Relaxed structures from a DFT study of perovskite GdScO3; (001) film at +1% biaxial strain

They can include metastable forms, forms that only their symmetry keeps from distorting, and reference structures, such as a clean host or a free molecule. Many lattices were held, and may come from another functional. Learned potentials proposed many of the starting structures, and made any amorphous part.

A crystal, started in the perovskite structure (GdScO3), relaxed in PBEsol while clamped as a (001) film:
{"group": "P2_1/m", "cell": {"a": 5.433, "b": 7.957, "c": 5.72, "beta": 91.0}, "sites": [["Gd", "2e", 0.0185, 0.25, 0.4378], ["Gd", "2e", 0.477, 0.25, 0.9378], ["O", "2e", 0.125, 0.75, 0.9491], ["O", "2e", 0.3753, 0.75, 0.447], ["O", "4f", 0.1944, 0.0654, 0.6965], ["O", "4f", 0.3062, 0.0672, 0.1963], ["Sc", "2a", 0, 0, 0], ["Sc", "2d", 0.5, 0, 0.5]]}

A crystal, started in the perovskite structure (GdScO3), relaxed in r2SCAN+rVV10 while clamped as a (001) film:
{"group": "P2_1/m", "cell": {"a": 5.448, "b": 7.977, "c": 5.735, "beta": 90.98}, "sites": [["Gd", "2e", 0.0171, 0.25, 0.4386], ["Gd", "2e", 0.4785, 0.25, 0.9385], ["O", "2e", 0.1237, 0.75, 0.9497], ["O", "2e", 0.3766, 0.75, 0.4478], ["O", "4f", 0.1929, 0.0644, 0.6954], ["O", "4f", 0.3077, 0.066, 0.1952], ["Sc", "2a", 0, 0, 0], ["Sc", "2d", 0.5, 0, 0.5]]}

A crystal, started in the perovskite structure (GdScO3), relaxed in LDA while clamped as a (001) film:
{"group": "P2_1/m", "cell": {"a": 5.382, "b": 7.886, "c": 5.675, "beta": 90.95}, "sites": [["Gd", "2e", 0.0188, 0.25, 0.4365], ["Gd", "2e", 0.4769, 0.25, 0.9365], ["O", "2e", 0.1241, 0.75, 0.9504], ["O", "2e", 0.3761, 0.75, 0.4482], ["O", "4f", 0.1939, 0.065, 0.6964], ["O", "4f", 0.3066, 0.0669, 0.1963], ["Sc", "2a", 0, 0, 0], ["Sc", "2d", 0.5, 0, 0.5]]}
